Relaxed structures from a DFT study of Ti on Au's site in Au (Fm-3m)

They can include metastable forms and reference structures, such as a clean host or a free molecule. Learned potentials proposed many of the starting structures, and made any amorphous part.

A periodic cell (Au107Ti, net moment 1.3 μB), relaxed in r2SCAN:
108
Lattice="0 0 12.3733 12.3733 0 0 0 12.3733 0" pbc="T T T"
Au 0.025 0 0
Au 4.099 0 0
Ti 8.249 0 0
Au 6.219 2.03 0
Au 10.279 2.03 0
Au 2.062 2.07 0
Au 4.13 4.119 0
Au 8.249 4.15 0
Au 12.368 4.119 0
Au 2.062 6.187 0
Au 6.179 6.187 0
Au 10.319 6.187 0
Au 8.249 8.224 0
Au 4.13 8.254 0
Au 12.368 8.254 0
Au 2.062 10.303 0
Au 6.219 10.344 0
Au 10.279 10.344 0
Au 6.219 0 2.03
Au 10.279 0 2.03
Au 8.249 2.03 2.03
Au 8.249 10.344 2.03
Au 2.062 0 2.07
Au 4.13 2.059 2.059
Au 12.367 2.059 2.059
Au 2.062 4.125 2.062
Au 6.19 4.119 2.059
Au 10.308 4.119 2.059
Au 0 6.187 2.062
Au 4.124 6.187 2.062
Au 8.249 6.187 2.07
Au 2.062 8.249 2.062
Au 6.19 8.255 2.059
Au 10.308 8.255 2.059
Au 4.13 10.314 2.059
Au 12.367 10.314 2.059
Au 4.13 0 4.119
Au 8.249 0 4.15
Au 12.368 0 4.119
Au 2.062 2.062 4.125
Au 6.19 2.059 4.119
Au 10.308 2.059 4.119
Au 4.126 4.123 4.123
Au 8.249 4.119 4.119
Au 12.372 4.123 4.123
Au 2.062 6.187 4.124
Au 6.187 6.187 4.125
Au 10.311 6.187 4.125
Au 4.126 8.25 4.123
Au 8.249 8.254 4.119
Au 12.372 8.25 4.123
Au 2.062 10.311 4.125
Au 6.19 10.314 4.119
Au 10.308 10.314 4.119
Au 2.062 0 6.187
Au 6.179 0 6.187
Au 10.319 0 6.187
Au 0 2.062 6.187
Au 4.124 2.062 6.187
Au 8.249 2.07 6.187
Au 2.062 4.124 6.187
Au 6.187 4.125 6.187
Au 10.311 4.125 6.187
Au -0.001 6.187 6.187
Au 4.125 6.187 6.187
Au 8.249 6.187 6.187
Au 2.062 8.25 6.187
Au 6.187 8.249 6.187
Au 10.311 8.249 6.187
Au 0 10.311 6.187
Au 4.124 10.311 6.187
Au 8.249 10.303 6.187
Au 8.249 0 8.224
Au 2.062 2.062 8.249
Au 2.062 6.187 8.25
Au 6.187 6.187 8.249
Au 10.311 6.187 8.249
Au 2.062 10.311 8.249
Au 4.13 0 8.254
Au 12.368 0 8.254
Au 6.19 2.059 8.255
Au 10.308 2.059 8.255
Au 4.126 4.123 8.25
Au 8.249 4.119 8.254
Au 12.372 4.123 8.25
Au 4.126 8.25 8.25
Au 8.249 8.254 8.254
Au 12.372 8.25 8.25
Au 6.19 10.314 8.255
Au 10.308 10.314 8.255
Au 2.062 0 10.303
Au 6.219 0 10.344
Au 10.279 0 10.344
Au 8.249 2.03 10.344
Au 4.13 2.059 10.314
Au 12.367 2.059 10.314
Au 2.062 4.125 10.311
Au 6.19 4.119 10.314
Au 10.308 4.119 10.314
Au 0 6.187 10.311
Au 4.124 6.187 10.311
Au 8.249 6.187 10.303
Au 2.062 8.249 10.311
Au 6.19 8.255 10.314
Au 10.308 8.255 10.314
Au 4.13 10.314 10.314
Au 8.249 10.344 10.344
Au 12.367 10.314 10.314

A periodic cell (Au107Ti), relaxed in RPBE:
108
Lattice="0 0 12.5939 12.5939 0 0 0 12.5939 0" pbc="T T T"
Au 0.029 0 0
Au 4.169 0 0
Ti 8.396 0 0
Au 2.099 2.108 0
Au 6.337 2.059 0
Au 10.455 2.059 0
Au 4.206 4.19 0
Au 8.396 4.227 0
Au 12.586 4.19 0
Au 2.099 6.297 0
Au 6.288 6.297 0
Au 10.504 6.297 0
Au 4.206 8.404 0
Au 8.396 8.367 0
Au 12.586 8.404 0
Au 2.099 10.486 0
Au 6.337 10.535 0
Au 10.455 10.535 0
Au 2.099 0 2.108
Au 6.337 0 2.059
Au 10.455 0 2.059
Au 4.205 2.096 2.096
Au 8.396 2.059 2.059
Au 12.587 2.096 2.096
Au 2.099 4.198 2.098
Au 6.3 4.191 2.096
Au 10.492 4.191 2.096
Au 0 6.297 2.098
Au 4.198 6.297 2.098
Au 8.396 6.297 2.108
Au 2.099 8.396 2.098
Au 6.3 8.403 2.096
Au 10.492 8.403 2.096
Au 4.205 10.498 2.096
Au 8.396 10.535 2.059
Au 12.587 10.498 2.096
Au 4.206 0 4.19
Au 8.396 0 4.227
Au 12.586 0 4.19
Au 2.099 2.098 4.198
Au 6.3 2.096 4.191
Au 10.492 2.096 4.191
Au -0.001 4.197 4.197
Au 4.199 4.197 4.197
Au 8.396 4.19 4.19
Au 2.099 6.297 4.197
Au 6.298 6.297 4.198
Au 10.494 6.297 4.198
Au -0.001 8.397 4.197
Au 4.199 8.397 4.197
Au 8.396 8.404 4.19
Au 2.099 10.496 4.198
Au 6.3 10.498 4.191
Au 10.492 10.498 4.191
Au 2.099 0 6.297
Au 6.288 0 6.297
Au 10.504 0 6.297
Au 0 2.098 6.297
Au 4.198 2.098 6.297
Au 8.396 2.108 6.297
Au 2.099 4.197 6.297
Au 6.298 4.198 6.297
Au 10.494 4.198 6.297
Au -0.001 6.297 6.297
Au 4.199 6.297 6.297
Au 8.396 6.297 6.297
Au 2.099 8.397 6.297
Au 6.298 8.396 6.297
Au 10.494 8.396 6.297
Au 0 10.496 6.297
Au 4.198 10.496 6.297
Au 8.396 10.486 6.297
Au 4.206 0 8.404
Au 8.396 0 8.367
Au 12.586 0 8.404
Au 2.099 2.098 8.396
Au 6.3 2.096 8.403
Au 10.492 2.096 8.403
Au -0.001 4.197 8.397
Au 4.199 4.197 8.397
Au 8.396 4.19 8.404
Au 2.099 6.297 8.397
Au 6.298 6.297 8.396
Au 10.494 6.297 8.396
Au -0.001 8.397 8.397
Au 4.199 8.397 8.397
Au 8.396 8.404 8.404
Au 2.099 10.496 8.396
Au 6.3 10.498 8.403
Au 10.492 10.498 8.403
Au 2.099 0 10.486
Au 6.337 0 10.535
Au 10.455 0 10.535
Au 4.205 2.096 10.498
Au 8.396 2.059 10.535
Au 12.587 2.096 10.498
Au 2.099 4.198 10.496
Au 6.3 4.191 10.498
Au 10.492 4.191 10.498
Au 0 6.297 10.496
Au 4.198 6.297 10.496
Au 8.396 6.297 10.486
Au 2.099 8.396 10.496
Au 6.3 8.403 10.498
Au 10.492 8.403 10.498
Au 4.205 10.498 10.498
Au 8.396 10.535 10.535
Au 12.587 10.498 10.498
